Relaxed surfaces of Zr5CuBi3 (P63/mcm)

Miller indices refer to the conventional cell with roughly a = 8.7 Å, c = 5.9 Å. A slab's termination, or an adsorbate's site, needn't be the most stable one. Unless it was free, the lattice is the bulk crystal's, which may come from another functional.

A (10-10) slab (12 Bi, 4 Cu and 20 Zr atoms), relaxed in PBEsol:
36
Lattice="5.8513 0 0 0 8.6886 0 0 0 28.3359" pbc="T T F"
Bi 1.463 2.591 7.329
Bi 4.388 6.097 7.329
Zr 0 0 8.027
Zr 2.926 0 8.027
Zr 4.388 3.236 8.464
Zr 1.463 5.453 8.464
Bi 4.388 1.013 10.442
Zr 1.463 2.091 10.369
Cu 0 4.344 10.374
Cu 2.926 4.344 10.374
Zr 4.388 6.598 10.369
Bi 1.463 7.675 10.442
Zr 4.388 3.232 12.366
Zr 1.463 5.457 12.366
Zr 0 0 12.932
Zr 2.926 0 12.932
Bi 1.463 2.654 13.299
Bi 4.388 6.035 13.299
Bi 4.388 1.69 15.037
Bi 1.463 6.998 15.037
Zr 0 4.344 15.404
Zr 2.926 4.344 15.404
Zr 1.463 1.113 15.97
Zr 4.388 7.576 15.97
Bi 1.463 3.331 17.894
Bi 4.388 5.358 17.894
Cu 0 0 17.962
Cu 2.926 0 17.962
Zr 4.388 2.254 17.967
Zr 1.463 6.435 17.967
Zr 1.463 1.108 19.872
Zr 4.388 7.58 19.872
Zr 0 4.344 20.309
Zr 2.926 4.344 20.309
Bi 4.388 1.753 21.007
Bi 1.463 6.936 21.007

A (0001) slab (24 Bi, 8 Cu and 40 Zr atoms), relaxed in PBEsol:
72
Lattice="8.6886 0 0 0 15.0492 0 0 0 26.7026" pbc="T T F"
Zr 0.01 10.016 7.744
Zr 4.334 2.525 7.75
Cu 4.345 7.523 7.835
Bi 1.585 2.978 8.673
Bi 6.164 4.608 8.698
Bi 0.974 7.415 8.697
Bi 5.978 10.548 8.697
Bi 1.769 12.178 8.671
Bi 5.257 14.947 8.675
Zr 2.194 0.074 9.213
Zr 7.511 1.855 9.214
Zr 3.296 5.487 9.181
Zr 6.63 7.607 9.181
Zr 3.15 9.474 9.18
Zr 7.635 13.127 9.214
Zr 0.011 5.016 10.335
Zr 4.334 12.542 10.331
Zr 4.335 2.504 10.438
Zr 0.01 10.036 10.439
Cu 8.686 0.002 10.546
Cu 4.346 7.523 10.455
Zr 6.375 0.008 11.838
Zr 1.149 1.994 11.848
Zr 5.484 5.56 11.839
Zr 2.084 7.534 11.844
Zr 5.499 9.482 11.832
Zr 1.133 13.044 11.842
Bi 7.021 2.938 11.928
Bi 2.643 4.623 11.926
Bi 7.732 7.497 11.926
Bi 2.693 10.454 11.927
Bi 6.969 12.142 11.929
Bi 3.354 15.018 11.929
Cu 8.677 -0.001 13.278
Zr 4.341 2.506 13.325
Zr 0.003 10.035 13.32
Zr 0.003 5.018 13.378
Cu 4.356 7.526 13.424
Zr 4.341 12.539 13.382
Bi 5.301 0.028 14.777
Bi 1.702 2.902 14.777
Bi 6.012 4.587 14.775
Bi 0.991 7.556 14.774
Bi 6.064 10.432 14.774
Bi 1.652 12.12 14.776
Zr 7.549 1.964 14.864
Zr 3.195 5.531 14.854
Zr 6.658 7.517 14.864
Zr 3.212 9.529 14.861
Zr 7.534 13.091 14.87
Zr 2.26 15.039 14.859
Cu 8.687 0.001 16.248
Cu 4.347 7.523 16.156
Zr 0.01 5.02 16.265
Zr 4.334 12.538 16.263
Zr 4.334 2.508 16.367
Zr 0.01 10.031 16.372
Zr 1.049 2.038 17.522
Zr 5.522 5.67 17.488
Zr 2.15 7.451 17.49
Zr 5.398 9.447 17.488
Zr 1.194 13.1 17.522
Zr 6.403 14.967 17.521
Bi 3.37 0.11 18.006
Bi 6.869 2.917 18.004
Bi 2.759 4.547 18.03
Bi 7.776 7.627 18.027
Bi 2.575 10.396 18.032
Bi 7.055 12.025 18.006
Cu 8.688 0.002 18.868
Zr 0.01 5 18.953
Zr 4.334 12.558 18.959

A (11-20) slab (18 Bi, 6 Cu and 30 Zr atoms), relaxed in PBEsol:
54
Lattice="5.8513 0 0 0 15.0492 0 0 0 28.1987" pbc="T T F"
Bi 4.388 3 7.908
Bi 4.388 12.049 7.908
Zr 4.388 0 7.958
Zr 1.463 2.08 8.692
Bi 4.388 7.525 8.689
Zr 1.463 12.969 8.692
Cu 0.239 0 9.762
Cu 2.686 0 9.762
Zr 2.952 4.961 9.781
Zr 5.825 4.961 9.781
Zr 2.952 10.088 9.781
Zr 5.825 10.088 9.781
Bi 1.463 7.525 10.526
Zr 4.388 1.905 10.797
Zr 4.388 13.144 10.797
Bi 1.463 2.904 11.458
Bi 1.463 12.145 11.458
Zr 4.388 7.525 11.841
Zr 1.463 0 12.118
Bi 4.388 4.612 12.445
Bi 4.388 10.437 12.445
Zr 1.463 5.633 12.903
Zr 1.463 9.417 12.903
Bi 4.388 0 13.073
Zr 0 2.498 14.099
Zr 2.926 2.498 14.099
Cu 0 7.525 14.099
Cu 2.926 7.525 14.099
Zr 0 12.552 14.099
Zr 2.926 12.552 14.099
Bi 1.463 0 15.126
Zr 4.388 5.633 15.296
Zr 4.388 9.417 15.296
Bi 1.463 4.612 15.754
Bi 1.463 10.437 15.754
Zr 4.388 0 16.081
Zr 1.463 7.525 16.358
Bi 4.388 2.904 16.741
Bi 4.388 12.145 16.741
Zr 1.463 1.905 17.401
Zr 1.463 13.144 17.401
Bi 4.388 7.525 17.672
Cu 3.165 0 18.437
Cu 5.612 0 18.437
Zr 0.026 4.961 18.418
Zr 2.9 4.961 18.418
Zr 0.026 10.088 18.418
Zr 2.9 10.088 18.418
Zr 4.388 2.08 19.506
Bi 1.463 7.525 19.509
Zr 4.388 12.969 19.506
Zr 1.463 0 20.24
Bi 1.463 3 20.291
Bi 1.463 12.049 20.291

A (21-30) slab (24 Bi, 8 Cu and 40 Zr atoms), relaxed in PBEsol:
72
Lattice="5.8513 0 0 0 22.988 0 0 0 27.9608" pbc="T T F"
Bi 4.388 4.347 7.362
Zr 4.388 1.384 7.934
Zr 1.463 3.557 8.321
Bi 4.388 21.391 8.413
Zr 2.929 6.528 8.965
Zr 5.848 6.528 8.965
Zr 1.463 22.426 9.018
Bi 1.463 9.182 9.107
Cu 0.242 1.68 9.706
Cu 2.684 1.68 9.706
Bi 4.388 17.034 10.13
Zr 4.388 9.351 10.342
Bi 4.388 12.39 10.349
Zr 4.388 3.738 10.396
Zr 2.948 19.78 10.598
Zr 5.829 19.78 10.598
Bi 1.463 4.799 10.941
Zr 1.463 11.477 11.109
Zr 4.388 22.98 11.06
Bi 4.388 6.683 11.603
Zr 2.951 14.713 11.651
Zr 5.826 14.713 11.651
Zr 1.463 7.743 11.848
Bi 1.463 17.376 11.811
Bi 1.463 22.091 11.88
Zr 1.463 2.069 12.043
Cu 2.985 9.854 12.538
Cu 5.792 9.854 12.538
Bi 4.388 2.283 12.963
Bi 4.388 20.617 13.143
Zr 4.388 17.663 13.215
Zr 4.388 11.936 13.443
Zr 0 4.91 13.586
Zr 2.926 4.91 13.586
Bi 1.463 12.991 13.644
Zr 1.463 19.665 13.782
Zr 4.388 8.249 14.179
Bi 4.388 14.923 14.317
Zr 0 0.016 14.375
Zr 2.925 0.016 14.375
Zr 1.463 15.978 14.517
Zr 1.463 10.251 14.745
Bi 1.463 7.297 14.818
Bi 1.463 2.643 14.998
Cu 0.06 18.059 15.422
Cu 2.866 18.059 15.422
Zr 4.388 2.857 15.918
Bi 4.388 5.823 16.081
Zr 4.388 20.171 16.113
Bi 4.388 10.538 16.15
Zr 0.025 13.201 16.31
Zr 2.9 13.201 16.31
Bi 1.463 21.231 16.358
Zr 1.463 4.934 16.901
Zr 4.388 16.437 16.852
Bi 4.388 0.127 17.02
Zr 0.022 8.134 17.363
Zr 2.904 8.134 17.363
Zr 1.463 1.188 17.565
Bi 1.463 15.524 17.612
Zr 1.463 18.563 17.619
Bi 1.463 10.88 17.83
Cu 3.167 3.246 18.255
Cu 5.61 3.246 18.255
Zr 4.388 5.488 18.942
Bi 4.388 18.732 18.854
Zr 0.004 21.386 18.996
Zr 2.922 21.386 18.996
Bi 1.463 6.523 19.548
Zr 4.388 1.369 19.639
Zr 1.463 3.542 20.026
Bi 1.463 0.579 20.598
